Relaxed structures from a DFT study of Ti on Al's site in GaAlAs2 (P-4m2)

They can include metastable forms and reference structures, such as a clean host or a free molecule. Learned potentials proposed many of the starting structures, and made any amorphous part.

A periodic cell (Al11As24Ga12Ti, charge +1), relaxed in r2SCAN:
48
Lattice="-4.0142 -8.0284 -5.6691 4.0142 -8.0284 5.6691 -8.0284 4.0142 5.6691" pbc="T T T"
Al -6.043 -6.024 -2.817
Ti -2.009 -6.012 -2.815
As -2.013 -12.045 -1.425
As -2.01 -8.052 -1.405
As -6.029 -8.033 -1.427
As -6.031 -4.005 -1.429
As -2.013 -3.974 -1.402
Ga -4.053 -8.027 0.026
Ga -8.037 -4.051 -0.017
Ga -4.053 -4.01 0.023
As -0.016 -14.046 1.413
As -4.015 -10.04 1.419
As -0.005 -10.035 1.426
As -8.022 -6.033 1.415
As -4.011 -6.02 1.428
As 0.002 -6.016 1.428
As -8.023 -2.012 1.413
As -4.02 -2.001 1.424
As -0.007 -1.999 1.427
Al -6.022 -10.034 2.829
Al -2.015 -10.026 2.835
Al -10.029 -6.038 2.811
Al -6.021 -6.023 2.834
Al -2.005 -6.017 2.84
Al -2.013 -2.014 2.841
Al -6.011 -2.012 2.857
As -6.024 -12.042 4.235
As -6.017 -8.031 4.239
As -2.004 -8.028 4.245
As 1.997 -8.021 4.249
As -6.015 -4.024 4.246
As -2.004 -4.015 4.243
As -6.018 0.004 4.242
Ga -8.025 -7.993 5.644
Ga -4.012 -7.999 5.653
Ga -0.006 -8.027 5.676
Ga -7.995 -4.009 5.689
Ga -4.004 -4.013 5.666
Ga -0.003 -4.012 5.667
Ga -7.996 0.004 5.685
Ga -4.015 -0.012 5.668
As -4.003 -6.016 7.086
As 0.003 -6.019 7.083
As -4.012 -2.013 7.087
Al -6.013 -5.995 8.478
Al -1.998 -6.021 8.5
Al -6.012 -2.006 8.497
Ga -4.014 -4.041 11.313

A periodic cell (Al11As24Ga12Ti, charge -1, atomic moments summing to 1.5 μB), relaxed in r2SCAN:
48
Lattice="-4.0142 -8.0284 -5.6691 4.0142 -8.0284 5.6691 -8.0284 4.0142 5.6691" pbc="T T T"
Al -6.031 -6.025 -2.865
Al -2 -10.029 -2.812
Ti -2.007 -6.015 -2.827
As -2.022 -12.048 -1.441
As -2.006 -8.083 -1.37
As -6.02 -8.014 -1.42
As -6.001 -4.03 -1.44
As -1.995 -3.949 -1.37
Ga -0.022 -12.056 -0.01
Ga -4.014 -12.042 0.003
Ga -0.011 -8.06 0.022
Ga -8.029 -8.019 -0.002
Ga -4.007 -8.049 0.022
Ga -8 -4.011 -0.016
Ga -4 -3.985 0.017
Ga -0.002 -3.977 0.024
As -0.057 -14.061 1.376
As -4.029 -10.052 1.446
As 0.007 -10.065 1.433
As -8.03 -6.017 1.42
As -4.017 -6.015 1.423
As 0.004 -6.016 1.409
As -7.971 -2.008 1.376
As -4.004 -1.985 1.446
As 0.016 -1.981 1.439
Al -2 -10.048 2.834
Al 2.007 -10.037 2.849
Al -6.021 -6.017 2.835
Al -1.997 -6.007 2.819
Al 1.997 -6.018 2.826
Al -6.019 -1.999 2.83
Al -1.99 -1.991 2.845
Al -6.034 -10.045 2.852
As -6.031 -12.054 4.249
As -6.03 -8.024 4.24
As -1.99 -8.018 4.212
As 1.995 -8.021 4.222
As -6.03 -4.011 4.248
As -2.008 -4.008 4.244
As -6.029 0.006 4.251
Ga -3.989 -8.04 5.643
Ga 0.002 -8.029 5.665
Ga 3.988 -8.029 5.655
Ga -4.021 -4.018 5.669
As -4.027 -6.03 7.077
As -0.029 -6.025 7.087
As -4.016 -2.006 7.088
Al -2.029 -6.022 8.502

A periodic cell (Al11As24Ga12Ti, charge -3), relaxed in r2SCAN:
48
Lattice="-4.0142 -8.0284 -5.6691 4.0142 -8.0284 5.6691 -8.0284 4.0142 5.6691" pbc="T T T"
Ti -2.06 -6.005 -2.872
Al -2.004 -9.98 -2.79
Al -6.007 -6.033 -2.843
As -2.001 -12.026 -1.447
As -5.983 -8.014 -1.383
As -1.973 -7.994 -1.401
As -5.959 -4.032 -1.437
As -1.959 -4.02 -1.394
Ga -3.977 -12.051 0.027
Ga -8.011 -8.012 0.02
Ga -7.955 -4.004 0.014
Ga -0.007 -8.059 0.054
Ga -3.93 -8.036 0.073
Ga -3.938 -3.99 0.054
Ga 0.01 -3.968 0.053
As -0.07 -14.078 1.357
As 0.02 -10.086 1.436
As -8.039 -6.019 1.436
As 0.013 -6.006 1.414
As -8.037 -2.014 1.426
As -4.013 -10.067 1.453
As -4.026 -6.003 1.457
As -4.027 -1.974 1.462
As 0.004 -1.965 1.456
Al -6.017 -10.052 2.846
Al -1.975 -10.064 2.831
Al -6.025 -6.021 2.85
Al -1.984 -6.006 2.82
Al 2.002 -6.02 2.841
Al -6.048 -1.998 2.847
Al 2.024 -10.087 2.858
Al -1.998 -1.979 2.863
As -5.999 -12.059 4.241
As 2.021 -8.05 4.21
As -6 -8.031 4.234
As -1.963 -8.024 4.19
As -6.022 -4.014 4.257
As -1.984 -4.01 4.254
As -6.016 0.01 4.257
Ga -3.945 -8.058 5.672
Ga -8.014 -8.041 5.668
Ga 0.028 -8.034 5.67
Ga -4.007 -4.027 5.682
Ga -8.016 3.987 5.657
As -4.019 -6.031 7.08
As -0.005 -6.037 7.091
As -4.01 -2.01 7.088
Al -2.012 -6.022 8.498

A periodic cell (Al11As24Ga12Ti, charge -3, atomic moments summing to 1.6 μB), relaxed in r2SCAN:
48
Lattice="-4.0142 -8.0284 -5.6691 4.0142 -8.0284 5.6691 -8.0284 4.0142 5.6691" pbc="T T T"
Al -6.042 -6.03 -2.851
Ti -2.158 -6.009 -2.91
Al -2.007 -9.973 -2.8
As -2.021 -12.026 -1.471
As -6 -8.013 -1.402
As -1.972 -8.002 -1.399
As -5.985 -4.036 -1.434
As -1.959 -4.02 -1.402
Ga -3.986 -12.049 0.023
Ga -0.007 -8.065 0.039
Ga -8.018 -8.007 0.013
Ga -3.947 -8.046 0.033
Ga -7.979 -3.978 0.018
Ga -3.943 -3.986 0.011
Ga 0 -3.959 0.049
As -0.176 -14.065 1.291
As -0.001 -10.091 1.438
As -8.04 -6.009 1.441
As -4.017 -6.008 1.432
As 0.015 -6.014 1.403
As -4.026 -10.057 1.461
As -8.038 -2.004 1.451
As -4.015 -1.987 1.462
As 0.01 -1.945 1.456
Al -1.991 -10.064 2.836
Al -6.027 -10.047 2.848
Al -6.013 -6.016 2.835
Al -1.98 -6.012 2.809
Al -6.039 -1.991 2.83
Al -1.993 -1.974 2.847
Al 1.993 -10.09 2.852
As -6.023 -12.058 4.241
As -6.015 -8.026 4.229
As -1.976 -8.026 4.203
As 1.993 -8.046 4.185
As -6.025 -4.008 4.245
As -1.987 -4.007 4.235
As -6.028 0.006 4.258
Ga -8.039 -8.03 5.642
Ga -3.964 -8.071 5.67
Ga 0.024 -8.037 5.675
Ga -4.005 -4.028 5.669
As -4.047 -6.034 7.086
As -0.052 -6.036 7.101
As -4.015 -2.009 7.088
Al -2.045 -6.029 8.504
Al -6.027 -2.003 8.487
Ga -4.035 -4.029 11.302

A periodic cell (Al11As24Ga12Ti, charge -3, atomic moments summing to 2.2 μB), relaxed in r2SCAN:
48
Lattice="-4.0142 -8.0284 -5.6691 4.0142 -8.0284 5.6691 -8.0284 4.0142 5.6691" pbc="T T T"
Al -5.998 -6.029 -2.883
Al -2.018 -9.993 -2.825
Ti -2.018 -6.021 -2.828
As -2.049 -12.035 -1.479
As -1.998 -8.076 -1.355
As -6.006 -8.013 -1.429
As -5.986 -4.042 -1.443
As -1.989 -3.959 -1.362
Ga -4.008 -12.054 0.02
Ga -0.049 -12.07 -0.031
Ga -3.996 -8.059 0.033
Ga 0.002 -8.067 0.046
Ga -8.015 -8.012 0.006
Ga -7.984 -4 0
Ga -3.981 -4.003 0.033
Ga 0.008 -3.958 0.047
As -0.045 -14.051 1.345
As -0.022 -10.097 1.425
As -8.032 -6.01 1.431
As -4.018 -6.028 1.428
As 0.008 -6.012 1.393
As -7.978 -2.012 1.391
As -4.009 -1.989 1.448
As 0.007 -1.932 1.425
As -4.043 -10.062 1.452
Al -2.012 -10.057 2.837
Al 1.972 -10.072 2.841
Al -6.013 -6.02 2.843
Al -1.98 -6.007 2.808
Al -6.024 -1.998 2.829
Al -1.988 -1.982 2.833
Al -6.037 -10.04 2.861
As -6.023 -12.052 4.249
As -1.985 -8.017 4.204
As 1.969 -8.027 4.185
As -6.025 -4.009 4.246
As -1.998 -4.001 4.229
As -6.026 0.007 4.249
As -6.022 -8.025 4.254
Ga 3.971 -7.995 5.631
Ga -3.975 -8.05 5.675
Ga 0.009 -8.03 5.681
Ga -4.005 -4.022 5.68
As -4.046 -6.034 7.094
As -0.033 -6.034 7.101
As -4.021 -2.002 7.092
Al -2.032 -6.025 8.504
Al -6.035 -2 8.477

A periodic cell (Al11As24Ga12Ti, charge -2, atomic moments summing to 1.9 μB), relaxed in r2SCAN:
48
Lattice="-4.0142 -8.0284 -5.6691 4.0142 -8.0284 5.6691 -8.0284 4.0142 5.6691" pbc="T T T"
Al -6.027 -6.03 -2.855
Ti -2.09 -6.014 -2.893
Al -2.001 -9.985 -2.793
As -2.026 -12.035 -1.456
As -6.01 -8.014 -1.404
As -1.983 -8.019 -1.379
As -5.991 -4.037 -1.432
As -1.973 -4.01 -1.385
Ga -4.009 -12.044 0.011
Ga -0.024 -12.048 -0.024
Ga -0.015 -8.063 0.039
Ga -8.028 -8.009 0.005
Ga -3.974 -8.047 0.022
Ga -7.988 -3.991 -0.003
Ga -3.967 -3.989 0.01
Ga -0.007 -3.958 0.044
As -0.123 -14.061 1.313
As 0.006 -10.089 1.438
As -8.032 -6.008 1.43
As -4.013 -6.013 1.424
As 0.017 -6.012 1.399
As -7.992 -2.008 1.404
As -4.028 -10.055 1.452
As -4.006 -1.989 1.457
As 0.024 -1.947 1.453
Al -2 -10.06 2.841
Al -6.015 -6.012 2.837
Al -1.984 -6.008 2.811
Al 1.996 -6.02 2.825
Al -6.036 -1.991 2.836
Al -1.989 -1.975 2.846
Al 1.996 -10.079 2.862
Al -6.031 -10.049 2.855
As -6.023 -12.06 4.247
As -6.023 -8.024 4.235
As -1.982 -8.019 4.21
As 1.995 -8.038 4.207
As -2.002 -4.005 4.24
As -6.035 -4.008 4.25
As -6.035 0.008 4.259
Ga -3.979 -8.066 5.649
Ga 3.991 -8.036 5.64
Ga 0.011 -8.037 5.675
Ga -4.02 -4.025 5.666
As -4.037 -6.04 7.076
As -0.033 -6.03 7.092
As -4.013 -2.008 7.086
Al -2.037 -6.03 8.502

A periodic cell (Al11As24Ga12Ti, atomic moments summing to 0.8 μB), relaxed in r2SCAN:
48
Lattice="-4.0142 -8.0284 -5.6691 4.0142 -8.0284 5.6691 -8.0284 4.0142 5.6691" pbc="T T T"
Al -6.015 -6.025 -2.849
Ti -2.005 -6.009 -2.816
As -2.01 -12.037 -1.44
As -1.998 -8.063 -1.368
As -6.02 -8.021 -1.426
As -6.007 -4.02 -1.442
As -1.997 -3.962 -1.363
Ga -4.008 -12.038 -0.006
Ga -4.027 -8.042 0.024
Ga -8.011 -4.03 -0.029
Ga -4.024 -3.989 0.023
As -0.021 -14.051 1.37
As 0.013 -10.051 1.43
As -4.017 -10.048 1.433
As -8.026 -6.022 1.409
As -4.013 -6.015 1.421
As 0.012 -6.015 1.42
As -8.005 -2.01 1.367
As -4.021 -1.987 1.438
As 0.007 -1.985 1.44
Al -6.025 -10.043 2.834
Al -1.998 -10.037 2.83
Al -10.023 -6.011 2.832
Al -6.02 -6.017 2.826
Al -1.997 -6.011 2.822
Al -6.032 -2.003 2.838
Al -2.005 -1.999 2.842
As -6.022 -12.054 4.231
As -6.021 -8.025 4.225
As -1.992 -8.021 4.221
As 2.005 -8.028 4.228
As -6.02 -4.016 4.241
As -2 -4.011 4.238
As -6.024 0.006 4.24
Ga -8.03 -8.014 5.642
Ga -3.999 -8.02 5.634
Ga 0.005 -8.029 5.661
Ga -8.005 -4.03 5.694
Ga -4.008 -4.015 5.66
Ga -8.002 0.027 5.698
Ga -4.015 -0.001 5.66
As -4.008 -6.027 7.072
As 0.004 -6.022 7.077
As -4.01 -2.01 7.081
Al -6.006 -6.023 8.496
Al -2.003 -6.025 8.488
Al -6.013 -2.003 8.494
Ga -4.019 -4.03 11.311

A periodic cell (Al23As48Ga24Ti, charge +1), relaxed in r2SCAN:
96
Lattice="8.0284 0 -11.3381 4.0142 12.0426 -5.6691 8.0284 4.0142 11.3381" pbc="T T T"
As 10.032 8.03 -12.759
As 10.026 12.037 -12.758
As 14.049 12.03 -12.741
Ga 12.04 8.042 -11.349
Ga 12.005 12.047 -11.314
As 8.018 2.01 -9.929
As 8.024 6.027 -9.917
As 12.051 6.033 -9.925
As 8.028 10.037 -9.918
As 12.043 10.036 -9.913
As 16.062 14.048 -9.901
Ti 10.034 2.007 -8.498
Al 10.039 6.041 -8.527
Al 10.03 10.03 -8.507
Al 14.052 10.039 -8.503
As 6.013 4.021 -7.094
As 10.032 4.031 -7.074
As 6.018 8.03 -7.093
As 10.036 8.026 -7.086
As 14.05 8.033 -7.092
As 6.018 12.04 -7.107
As 10.039 12.036 -7.09
As 14.049 12.042 -7.091
Ga 8.023 8.026 -5.678
Ga 12.046 8.026 -5.67
Ga 8.021 12.008 -5.694
Ga 12.046 12.045 -5.666
Ga 16.053 12.043 -5.668
Ga 7.988 4.011 -5.645
Ga 12.078 4.006 -5.649
As 12.043 10.035 -4.253
As 16.053 10.036 -4.252
As 4.013 2.009 -4.248
As 8.02 2.007 -4.23
As 4.012 6.019 -4.249
As 8.036 6.026 -4.247
As 12.046 6.019 -4.248
As 4.006 10.028 -4.248
As 8.038 10.028 -4.249
As 12.042 14.051 -4.245
As 16.055 14.051 -4.25
Al 6.021 10.021 -2.857
Al 6.006 2.008 -2.825
Al 10.035 2.008 -2.824
Al 6.019 6.028 -2.844
Al 10.041 6.02 -2.831
Al 14.057 6.021 -2.834
Al 10.044 10.03 -2.834
Al 14.05 10.042 -2.84
Al 18.059 10.046 -2.845
Al 14.052 14.049 -2.833
Al 18.057 14.046 -2.835
Al 10.053 14.051 -2.814
As 2.01 4.024 -1.433
As 6.025 4.024 -1.425
As 10.035 4.017 -1.419
As 14.046 4.015 -1.422
As 6.024 8.032 -1.425
As 10.032 8.027 -1.42
As 14.045 8.033 -1.426
As 10.046 12.037 -1.421
As 14.05 12.043 -1.423
Ga 4.014 4.046 -0.021
Ga 8.028 4.015 0.004
Ga 12.041 4.016 0.003
Ga 8.028 8.025 0
Ga 12.04 8.029 -0.001
Ga 16.058 8.062 -0.024
Ga 8.066 12.045 0.021
Ga 12.052 12.041 0.005
Ga 16.052 12.05 -0.003
As 4.023 2.004 1.41
As 8.031 6.02 1.421
As 12.043 6.024 1.422
As 8.031 10.033 1.422
As 12.041 10.033 1.419
As 12.042 14.052 1.418
Al 6.027 6.03 2.833
Al 10.037 6.025 2.838
Al 10.04 10.039 2.836
Al 14.044 10.042 2.831
Al 10.048 14.044 2.842
Al 14.048 14.042 2.825
Al 14.032 6.02 2.853
As 6.032 4.023 4.247
As 10.036 4.015 4.242
As 10.033 8.033 4.246
As 10.033 12.04 4.252
Ga 12.043 16.025 5.649
Ga 8.039 4.018 5.672
Ga 12.031 4.014 5.672
Ga 8.027 8.03 5.668
Ga 12.033 8.03 5.668
Ga 12.04 12.036 5.665
As 8.029 6.024 7.09
Al 10.035 6.026 8.497

A periodic cell (Al23As48Ga24Ti, charge -1, atomic moments summing to 1.5 μB), relaxed in r2SCAN:
96
Lattice="8.0284 0 -11.3381 4.0142 12.0426 -5.6691 8.0284 4.0142 11.3381" pbc="T T T"
Al 10.052 10.038 -14.167
As 10.041 8.028 -12.754
As 10.046 12.047 -12.757
As 14.052 11.98 -12.723
Ga 8.032 8.02 -11.33
Ga 12.047 8.018 -11.325
Ga 8.041 12.041 -11.34
Ga 12.062 12.016 -11.325
As 7.966 2.006 -9.957
As 8.035 6.016 -9.912
As 12.036 6.01 -9.913
As 8.027 10.034 -9.917
As 12.039 10.017 -9.897
As 16.052 14.041 -9.928
Ti 10.034 2.008 -8.504
Al 6.032 6.018 -8.496
Al 10.036 6.036 -8.479
Al 6.022 10.041 -8.497
Al 10.036 10.035 -8.504
Al 14.054 10.025 -8.496
As 6.034 4.009 -7.087
As 10.039 4.074 -7.054
As 6.025 8.03 -7.087
As 14.048 8.022 -7.08
As 10.032 8.05 -7.084
As 6.025 12.041 -7.082
As 10.052 12.04 -7.111
As 14.057 12.042 -7.094
Ga 4.032 4.008 -5.665
Ga 8.05 4.039 -5.655
Ga 12.029 4.035 -5.657
Ga 4.018 8.033 -5.661
Ga 8.032 8.04 -5.659
Ga 12.036 8.028 -5.66
Ga 16.062 12.04 -5.668
Ga 8.058 12.059 -5.677
Ga 12.046 12.051 -5.678
As 8.034 2.006 -4.256
As 12.036 10.047 -4.254
As 4.021 2.003 -4.242
As 4.014 6.018 -4.247
As 8.024 6.042 -4.231
As 12.055 6.033 -4.224
As 4.023 10.038 -4.246
As 8.026 10.046 -4.246
As 16.059 10.034 -4.243
As 12.075 14.048 -4.241
As 16.078 14.053 -4.249
Al 2.015 2.005 -2.822
Al 6.037 2.007 -2.842
Al 10.037 2.006 -2.843
Al 2.011 6.016 -2.826
Al 6.023 6.021 -2.835
Al 10.037 6.029 -2.828
Al 14.056 6.03 -2.82
Al 6.025 10.02 -2.812
Al 10.03 10.044 -2.834
Al 14.04 10.05 -2.845
Al 10.055 14.049 -2.85
Al 14.075 14.05 -2.833
As 2.01 4.015 -1.414
As 6.037 4.019 -1.441
As 10.035 4.014 -1.425
As 14.038 3.998 -1.443
As 6.017 8.007 -1.415
As 10.027 8.036 -1.416
As 14.038 8.053 -1.435
As 10.031 12.045 -1.416
As 14.052 12.046 -1.416
Ga 4.043 4 -0.009
Ga 8.029 4.008 -0.001
Ga 12.043 4.02 -0.006
Ga 16.034 4.021 -0.01
Ga 8.02 8.021 0.008
Ga 12.037 8.029 0
Ga 16.035 8.021 -0.008
Ga 8.013 12.008 0.011
Ga 12.036 12.037 -0.001
As 4.079 2.008 1.389
As 8.015 6.012 1.427
As 12.014 6.021 1.426
As 8.046 10.014 1.449
As 12.05 10.031 1.428
As 12.045 14.048 1.421
Al 6.008 6.014 2.841
Al 10.017 6.018 2.84
Al 14.036 6.021 2.815
Al 10.023 14.039 2.818
Al 10.049 10.025 2.851
As 6.017 4.009 4.253
As 10.039 4.013 4.254
As 10.043 8.021 4.262
As 10.041 12.041 4.25
Ga 8.023 4.016 5.668
Ga 8.029 8.023 5.677
As 8.034 6.018 7.102

A periodic cell (Al23As48Ga24Ti, atomic moments summing to 0.8 μB), relaxed in r2SCAN:
96
Lattice="8.0284 0 -11.3381 4.0142 12.0426 -5.6691 8.0284 4.0142 11.3381" pbc="T T T"
Al 10.04 10.039 -14.17
As 10.037 8.031 -12.759
As 10.039 12.045 -12.756
As 14.058 12.012 -12.699
Ga 8.03 8.024 -11.336
Ga 12.042 8.027 -11.335
Ga 8.029 12.039 -11.338
Ga 12.033 12.03 -11.311
As 8.007 2.009 -9.966
As 8.035 6.02 -9.911
As 12.043 6.017 -9.917
As 8.032 10.031 -9.916
As 12.045 10.022 -9.901
As 16.06 14.046 -9.907
Al 6.026 2.007 -8.507
Ti 10.039 2.009 -8.492
Al 6.028 6.02 -8.499
Al 10.041 6.022 -8.496
Al 10.037 10.027 -8.502
Al 14.052 10.033 -8.489
As 6.027 4.012 -7.089
As 6.023 8.03 -7.091
As 10.035 8.027 -7.082
As 14.053 8.025 -7.081
As 6.019 12.039 -7.098
As 10.046 12.036 -7.101
As 14.053 12.045 -7.086
As 10.042 4.048 -7.029
Ga 4.021 4.015 -5.666
Ga 4.019 8.029 -5.664
Ga 8.027 8.033 -5.665
Ga 12.044 8.031 -5.664
Ga 8.038 12.028 -5.691
Ga 12.043 12.046 -5.669
Ga 16.061 12.043 -5.667
Ga 8.018 4.03 -5.639
Ga 12.065 4.028 -5.637
As 4.019 2.006 -4.249
As 8.031 2.008 -4.237
As 4.019 6.023 -4.243
As 8.031 6.039 -4.229
As 12.045 6.036 -4.229
As 4.019 10.034 -4.243
As 8.031 10.038 -4.243
As 12.039 10.042 -4.248
As 16.058 10.038 -4.246
As 16.062 14.048 -4.243
As 12.042 14.051 -4.244
Al 2.012 2.007 -2.838
Al 6.022 2.006 -2.835
Al 10.04 2.009 -2.827
Al 2.009 6.026 -2.836
Al 6.024 6.034 -2.829
Al 10.038 6.028 -2.818
Al 14.057 6.024 -2.831
Al 6.025 10.039 -2.827
Al 10.037 10.039 -2.831
Al 14.047 10.045 -2.841
Al 14.053 14.052 -2.835
As 2.006 4.018 -1.43
As 6.037 4.021 -1.434
As 10.038 4.016 -1.415
As 14.04 4.009 -1.433
As 6.024 8.036 -1.412
As 10.036 8.036 -1.412
As 14.037 8.039 -1.435
As 10.039 12.044 -1.419
As 14.052 12.046 -1.423
Ga 4.028 4.026 -0.027
Ga 8.03 4.017 0.005
Ga 12.045 4.013 0.005
Ga 8.031 8.023 0.011
Ga 12.044 8.033 0.007
Ga 16.043 8.045 -0.023
Ga 8.051 12.024 0.031
Ga 12.045 12.039 0
As 4.043 2.007 1.373
As 8.027 6.018 1.432
As 12.044 6.022 1.424
As 8.035 10.019 1.445
As 12.047 10.037 1.43
As 12.043 14.046 1.419
Al 6.02 2.008 2.836
Al 6.018 6.022 2.84
Al 10.038 6.023 2.837
Al 10.045 10.033 2.847
Al 10.038 14.044 2.833
Al 14.05 14.048 2.83
As 6.025 4.015 4.25
As 10.037 4.016 4.247
As 10.041 8.027 4.254
As 10.041 12.043 4.252
Ga 12.03 16.041 5.65
Ga 8.031 4.014 5.669
Ga 8.033 8.029 5.675
As 8.032 6.021 7.092

A periodic cell (Al11As24Ga12Ti, charge +1), relaxed in HSE06:
48
Lattice="-4.0142 -8.0284 -5.6691 4.0142 -8.0284 5.6691 -8.0284 4.0142 5.6691" pbc="T T T"
Al -6.043 -6.024 -2.817
Ti -2.009 -6.012 -2.815
As -2.013 -12.045 -1.425
As -2.01 -8.052 -1.405
As -6.029 -8.033 -1.427
As -6.031 -4.005 -1.429
As -2.013 -3.974 -1.402
Ga -4.053 -8.027 0.026
Ga -8.037 -4.051 -0.017
Ga -4.053 -4.01 0.023
As -0.016 -14.046 1.413
As -4.015 -10.04 1.419
As -0.005 -10.035 1.426
As -8.022 -6.033 1.415
As -4.011 -6.02 1.428
As 0.002 -6.016 1.428
As -8.023 -2.012 1.413
As -4.02 -2.001 1.424
As -0.007 -1.999 1.427
Al -6.022 -10.034 2.829
Al -2.015 -10.026 2.835
Al -10.029 -6.038 2.811
Al -6.021 -6.023 2.834
Al -2.005 -6.017 2.84
Al -2.013 -2.014 2.841
Al -6.011 -2.012 2.857
As -6.024 -12.042 4.235
As -6.017 -8.031 4.239
As -2.004 -8.028 4.245
As 1.997 -8.021 4.249
As -6.015 -4.024 4.246
As -2.004 -4.015 4.243
As -6.018 0.004 4.242
Ga -8.025 -7.993 5.644
Ga -4.012 -7.999 5.653
Ga -0.006 -8.027 5.676
Ga -7.995 -4.009 5.689
Ga -4.004 -4.013 5.666
Ga -0.003 -4.012 5.667
Ga -7.996 0.004 5.685
Ga -4.015 -0.012 5.668
As -4.003 -6.016 7.086
As 0.003 -6.019 7.083
As -4.012 -2.013 7.087
Al -6.013 -5.995 8.478
Al -1.998 -6.021 8.5
Al -6.012 -2.006 8.497
Ga -4.014 -4.041 11.313

A periodic cell (Al11As24Ga12Ti, net moment 1 μB), relaxed in HSE06:
48
Lattice="-4.0142 -8.0284 -5.6691 4.0142 -8.0284 5.6691 -8.0284 4.0142 5.6691" pbc="T T T"
Al -6.015 -6.025 -2.849
Ti -2.005 -6.009 -2.816
As -2.01 -12.037 -1.44
As -1.998 -8.063 -1.368
As -6.02 -8.021 -1.426
As -6.007 -4.02 -1.442
As -1.997 -3.962 -1.363
Ga -4.008 -12.038 -0.006
Ga -4.027 -8.042 0.024
Ga -8.011 -4.03 -0.029
Ga -4.024 -3.989 0.023
As -0.021 -14.051 1.37
As 0.013 -10.051 1.43
As -4.017 -10.048 1.433
As -8.026 -6.022 1.409
As -4.013 -6.015 1.421
As 0.012 -6.015 1.42
As -8.005 -2.01 1.367
As -4.021 -1.987 1.438
As 0.007 -1.985 1.44
Al -6.025 -10.043 2.834
Al -1.998 -10.037 2.83
Al -10.023 -6.011 2.832
Al -6.02 -6.017 2.826
Al -1.997 -6.011 2.822
Al -6.032 -2.003 2.838
Al -2.005 -1.999 2.842
As -6.022 -12.054 4.231
As -6.021 -8.025 4.225
As -1.992 -8.021 4.221
As 2.005 -8.028 4.228
As -6.02 -4.016 4.241
As -2 -4.011 4.238
As -6.024 0.006 4.24
Ga -8.03 -8.014 5.642
Ga -3.999 -8.02 5.634
Ga 0.005 -8.029 5.661
Ga -8.005 -4.03 5.694
Ga -4.008 -4.015 5.66
Ga -8.002 0.027 5.698
Ga -4.015 -0.001 5.66
As -4.008 -6.027 7.072
As 0.004 -6.022 7.077
As -4.01 -2.01 7.081
Al -6.006 -6.023 8.496
Al -2.003 -6.025 8.488
Al -6.013 -2.003 8.494
Ga -4.019 -4.03 11.311

A periodic cell (Al11As24Ga12Ti, charge -1, net moment 2 μB), relaxed in HSE06:
48
Lattice="-4.0142 -8.0284 -5.6691 4.0142 -8.0284 5.6691 -8.0284 4.0142 5.6691" pbc="T T T"
Al -6.029 -6.033 -2.87
Al -1.995 -10.024 -2.805
Ti -2.01 -6.014 -2.829
As -2.027 -12.049 -1.447
As -2.005 -8.088 -1.359
As -6.011 -8.018 -1.413
As -5.999 -4.035 -1.45
As -1.997 -3.946 -1.358
Ga -0.029 -12.06 -0.016
Ga -4.001 -8.055 0.03
Ga -0.01 -8.065 0.024
Ga -8.03 -8.016 -0.004
Ga -7.993 -4.005 -0.019
Ga -4.002 -3.979 0.017
Ga -0.005 -3.965 0.026
As -0.068 -14.061 1.364
As 0.012 -10.07 1.435
As -8.026 -6.012 1.421
As -4.016 -6.012 1.42
As 0.009 -6.012 1.4
As -7.96 -2.009 1.37
As -3.997 -1.984 1.45
As 0.026 -1.971 1.447
As -4.036 -10.059 1.452
Al -2.001 -10.045 2.833
Al -6.019 -6.021 2.837
Al -1.992 -6.006 2.811
Al 1.997 -6.019 2.826
Al -6.016 -1.995 2.822
Al -1.984 -1.99 2.845
Al -6.041 -10.047 2.854
Al 2.005 -10.044 2.858
As -6.025 -8.028 4.245
As -1.991 -8.012 4.209
As 1.99 -8.023 4.217
As -6.034 -4.008 4.242
As -2.012 -4.01 4.24
As -6.027 -12.054 4.253
As -6.034 0.004 4.251
Ga -3.984 -8.043 5.648
Ga -0.002 -8.027 5.666
Ga 3.983 -8.024 5.651
Ga -4.025 -4.02 5.666
Ga -0.005 -4.018 5.671
As -4.03 -6.032 7.081
As -0.033 -6.025 7.092
As -4.019 -2.006 7.083
Al -2.033 -6.021 8.505

A periodic cell (Al11As24Ga12Ti, charge -3), relaxed in HSE06:
48
Lattice="-4.0142 -8.0284 -5.6691 4.0142 -8.0284 5.6691 -8.0284 4.0142 5.6691" pbc="T T T"
Ti -2.066 -6.009 -2.893
Al -1.992 -9.965 -2.775
Al -6.002 -6.026 -2.839
As -2.02 -12.024 -1.455
As -5.981 -8.024 -1.389
As -1.955 -7.971 -1.394
As -5.957 -4.03 -1.431
As -1.97 -4.045 -1.389
Ga -3.988 -12.054 0.032
Ga -0.011 -12.048 -0.012
Ga -8.028 -8.011 0
Ga -12.017 -4.031 -0.004
Ga -7.936 -4.004 0.036
Ga 0.007 -8.072 0.059
Ga -3.922 -8.042 0.06
Ga -3.943 -3.987 0.054
Ga -0.014 -3.962 0.054
As -0.074 -14.057 1.346
As 0.026 -10.102 1.449
As -8.032 -6.033 1.441
As -4.015 -6.005 1.444
As 0.017 -6.006 1.399
As -8.034 -1.997 1.416
As -4.023 -10.068 1.456
As -4.026 -1.972 1.462
As 0.024 -1.963 1.462
Al -1.98 -10.071 2.833
Al -6.013 -6.012 2.848
Al -1.977 -5.992 2.814
Al 2 -6.018 2.838
Al -6.052 -2.008 2.842
Al -6.028 -10.065 2.85
Al 2.024 -10.105 2.875
Al -1.993 -1.994 2.855
As -6.02 -8.032 4.226
As -1.964 -8.017 4.185
As 2.033 -8.049 4.208
As -6.043 0.009 4.25
As -5.976 -12.053 4.265
As -6.009 -4.014 4.264
As -1.988 -4.009 4.26
Ga -3.962 -8.058 5.652
Ga 0.033 -8.031 5.663
Ga -3.998 -4.034 5.698
As -4.021 -6.052 7.087
As -0.004 -6.04 7.099
As -4.014 -1.999 7.081
Al -2.014 -6.006 8.507
